Relaxed structures: Pm-3m VTc(100) on Ia-3 AgSbF6(100)

10 cells of VTc(100) on 1 of AgSbF6(100), with [03-1] along [001]; the film is strained by +1.0% and +1.0% in the plane and −0.3% along its normal. The learned potential PET-MAD placed the film on the substrate, for up to three pairs of terminations. DFT then relaxed up to 6 Å on each side of the interface, with the rest of the substrate held and the rest of the film rigid, and the same atoms of each slab alone.

The interface (16 Ag, 96 F, 16 Sb, 40 Tc and 40 V atoms), relaxed in r2SCAN+rVV10:
208
Lattice="9.5874 0 0 0 9.5874 0 0 0 44.8" pbc="T T F"
Ag 7.085 2.76 7.344
F 8.573 4.522 7.309
F 5.803 5.048 7.295
F 3.6 0.522 7.384
Ag 7.288 6.815 7.373
F 1.196 9.054 7.39
F 9.157 1.594 7.612
F 5.216 7.994 7.594
F 4.161 3.137 7.794
F 0.634 6.43 7.789
F 6.161 0.838 8.014
F 8.225 8.738 8.019
F 1.476 3.79 8.12
F 3.311 5.788 8.127
Sb 0.107 0.149 8.737
Sb 4.688 9.434 8.732
Sb 4.628 4.653 8.799
Sb 0.164 4.925 8.804
F 1.503 1.18 9.502
F 6.129 3.644 9.481
F 8.264 5.944 9.502
F 3.296 8.403 9.502
F 8.998 3.462 9.772
F 5.382 6.12 9.764
F 4.327 1.299 9.917
F 0.467 8.282 9.917
F 8.48 0.787 10.076
F 5.905 8.799 10.069
F 3.61 4.159 10.319
F 1.195 5.427 10.313
Ag 7.347 2.514 11.311
Ag 7.018 7.061 11.316
Ag 2.613 2.215 11.361
Ag 2.176 7.374 11.364
F 1.093 0.587 12.219
F 5.887 4.206 12.219
F 8.494 5.381 12.219
F 3.7 9 12.219
F 5.381 1.442 12.567
F 0.587 3.352 12.567
F 4.206 6.236 12.567
F 9 8.146 12.567
F 8.146 1.093 13.073
F 3.352 3.7 13.073
F 1.442 5.887 13.073
F 6.236 8.494 13.073
Sb 0 0 13.66
Sb 4.794 0 13.66
Sb 0 4.794 13.66
Sb 4.794 4.794 13.66
F 3.352 1.093 14.248
F 8.146 3.7 14.248
F 6.236 5.887 14.248
F 1.442 8.494 14.248
F 0.587 1.442 14.754
F 5.381 3.352 14.754
F 9 6.236 14.754
F 4.207 8.146 14.754
F 5.887 0.587 15.102
F 1.093 4.207 15.102
F 3.7 5.381 15.102
F 8.494 9 15.102
Ag 2.397 2.397 16.057
Ag 7.191 2.397 16.057
Ag 2.397 7.191 16.057
Ag 7.191 7.191 16.057
F 3.7 0.587 17.012
F 8.494 4.206 17.012
F 5.887 5.381 17.012
F 1.093 9 17.012
F 9 1.442 17.361
F 4.207 3.352 17.361
F 0.587 6.236 17.361
F 5.381 8.146 17.361
F 6.236 1.093 17.867
F 1.442 3.7 17.867
F 3.352 5.887 17.867
F 8.146 8.494 17.867
Sb 0 0 18.454
Sb 4.794 0 18.454
Sb 0 4.794 18.454
Sb 4.794 4.794 18.454
F 1.442 1.093 19.041
F 6.236 3.7 19.041
F 8.146 5.887 19.041
F 3.352 8.494 19.041
F 4.206 1.442 19.547
F 9 3.352 19.547
F 5.381 6.236 19.547
F 0.587 8.146 19.547
F 8.494 0.587 19.896
F 3.7 4.207 19.896
F 1.093 5.381 19.896
F 5.887 9 19.896
Ag 2.035 2.686 20.645
Ag 6.937 2.168 20.818
Ag 7.637 7.444 20.77
Ag 2.666 6.845 20.857
F 5.657 4.04 21.625
F 3.845 8.674 21.741
F 8.333 5.295 21.823
F 8.901 8.879 22.142
F 8.885 2.678 22.202
F 1.516 1.038 22.268
F 1.517 4.244 22.344
F 5.918 0.718 22.649
F 4.032 5.974 22.813
F 6.201 7.648 22.824
Sb 9.412 4.532 23.274
Sb 5.579 4.931 23.343
Sb 9.562 0.646 23.396
F 0.497 6.402 23.35
Sb 4.807 8.905 23.418
F 4.303 3.517 23.77
F 1.187 8.844 24.069
F 1.343 1.673 25.266
F 1.616 4.838 25.34
F 8.079 5.846 25.5
F 3.241 7.16 25.496
Ag 0.784 7.196 25.602
F 5.488 0.975 25.716
Ag 3.177 3.065 25.68
F 6.072 8.117 25.705
F 8.274 9.419 25.706
F 8.802 2.622 25.769
F 6.351 3.457 25.785
F 5.197 5.584 25.753
F 3.251 9.538 25.831
V 6.655 0.155 27.079
V 0.834 2.09 27.07
V 2.939 8.013 27.132
V 4.041 1.063 27.192
V 7.669 3.082 27.196
V 5.081 4.157 27.187
V 1.913 5.055 27.185
V 5.722 6.951 27.163
V 9.327 9.028 27.245
V 8.539 5.969 27.257
Tc 2.914 3.111 28.475
Tc 0.965 6.974 28.496
Tc 1.866 0.272 28.573
Tc 8.606 1.218 28.634
Tc 5.798 2.144 28.64
Tc 0.021 4.103 28.577
Tc 3.83 6.008 28.592
Tc 7.662 7.887 28.628
Tc 4.796 8.853 28.632
Tc 6.728 5.04 28.67
V 3.823 1.214 30.137
V 0.994 2.175 30.126
V 4.774 4.071 30.149
V 1.926 5.042 30.134
V 2.859 7.913 30.14
V 6.709 0.24 30.171
V 7.678 3.113 30.182
V 8.655 6.007 30.189
V 5.744 6.946 30.182
V 0.013 8.87 30.162
Tc 2.882 3.121 31.544
Tc 1.92 0.252 31.556
Tc 8.639 1.199 31.576
Tc 5.754 2.16 31.58
Tc 0.019 4.078 31.559
Tc 6.716 5.035 31.588
Tc 3.828 5.997 31.562
Tc 0.967 6.96 31.551
Tc 7.672 7.91 31.579
Tc 4.784 8.875 31.575
V 6.715 0.246 33.116
V 3.838 1.204 33.116
V 0.962 2.163 33.116
V 7.673 3.122 33.116
V 4.797 4.081 33.116
V 1.921 5.039 33.116
V 8.632 5.998 33.116
V 5.756 6.957 33.116
V 2.88 7.915 33.116
V 0.004 8.874 33.116
Tc 1.924 0.242 34.554
Tc 8.635 1.201 34.554
Tc 5.759 2.16 34.554
Tc 2.883 3.119 34.554
Tc 0.007 4.077 34.554
Tc 6.718 5.036 34.554
Tc 3.842 5.995 34.554
Tc 0.966 6.954 34.554
Tc 7.677 7.912 34.554
Tc 4.8 8.871 34.554
V 6.715 0.243 36.155
V 3.839 1.202 36.155
V 0.963 2.16 36.155
V 7.674 3.119 36.155
V 4.798 4.078 36.155
V 1.922 5.037 36.155
V 8.633 5.995 36.155
V 5.757 6.954 36.155
V 2.88 7.913 36.155
V 0.004 8.871 36.155
Tc 1.927 0.238 37.424
Tc 8.638 1.197 37.424
Tc 5.762 2.155 37.424
Tc 2.886 3.114 37.424
Tc 0.009 4.073 37.424
Tc 6.721 5.032 37.424
Tc 3.844 5.99 37.424
Tc 0.968 6.949 37.424
Tc 7.679 7.908 37.424
Tc 4.803 8.867 37.424

The strained slab of Pm-3m VTc(100) alone (40 Tc and 40 V atoms), relaxed in r2SCAN+rVV10:
80
Lattice="9.5874 0 0 0 9.5874 0 0 0 24" pbc="T T F"
V 6.664 0.298 6.898
V 4.011 1.195 6.897
V 0.917 2.214 6.9
V 7.842 3.117 6.899
V 4.754 4.135 6.899
V 2.091 5.033 6.899
V 8.586 6.053 6.898
V 5.928 6.953 6.899
V 2.831 7.969 6.898
V 0.178 8.869 6.898
Tc 1.986 0.268 8.206
Tc 8.697 1.232 8.205
Tc 5.821 2.186 8.205
Tc 2.944 3.149 8.205
Tc 0.069 4.103 8.205
Tc 6.779 5.066 8.205
Tc 3.904 6.02 8.205
Tc 1.027 6.984 8.206
Tc 7.739 7.937 8.206
Tc 4.862 8.902 8.206
V 6.775 0.271 9.787
V 3.909 1.228 9.788
V 1.022 2.188 9.788
V 7.744 3.146 9.788
V 4.857 4.106 9.788
V 1.991 5.063 9.788
V 8.692 6.023 9.787
V 5.826 6.981 9.788
V 2.94 7.94 9.787
V 0.073 8.898 9.787
Tc 1.984 0.268 11.201
Tc 8.697 1.232 11.201
Tc 5.82 2.185 11.201
Tc 2.945 3.15 11.201
Tc 0.067 4.103 11.201
Tc 6.78 5.067 11.201
Tc 3.902 6.02 11.201
Tc 1.027 6.985 11.201
Tc 7.737 7.938 11.201
Tc 4.862 8.902 11.201
V 6.779 0.271 12.749
V 3.902 1.229 12.749
V 1.026 2.188 12.749
V 7.737 3.147 12.749
V 4.861 4.106 12.749
V 1.985 5.064 12.749
V 8.696 6.023 12.749
V 5.82 6.982 12.749
V 2.944 7.941 12.749
V 0.067 8.899 12.749
Tc 1.988 0.268 14.186
Tc 8.699 1.226 14.186
Tc 5.823 2.185 14.186
Tc 2.947 3.144 14.186
Tc 0.071 4.103 14.186
Tc 6.782 5.061 14.186
Tc 3.905 6.02 14.186
Tc 1.029 6.979 14.186
Tc 7.74 7.938 14.186
Tc 4.864 8.896 14.186
V 6.779 0.268 15.788
V 3.903 1.227 15.788
V 1.027 2.185 15.788
V 7.738 3.144 15.788
V 4.862 4.103 15.788
V 1.985 5.062 15.788
V 8.697 6.02 15.788
V 5.82 6.979 15.788
V 2.944 7.938 15.788
V 0.068 8.897 15.788
Tc 1.991 0.263 17.057
Tc 8.702 1.222 17.057
Tc 5.826 2.18 17.057
Tc 2.949 3.139 17.057
Tc 0.073 4.098 17.057
Tc 6.784 5.057 17.057
Tc 3.908 6.015 17.057
Tc 1.032 6.974 17.057
Tc 7.743 7.933 17.057
Tc 4.867 8.892 17.057
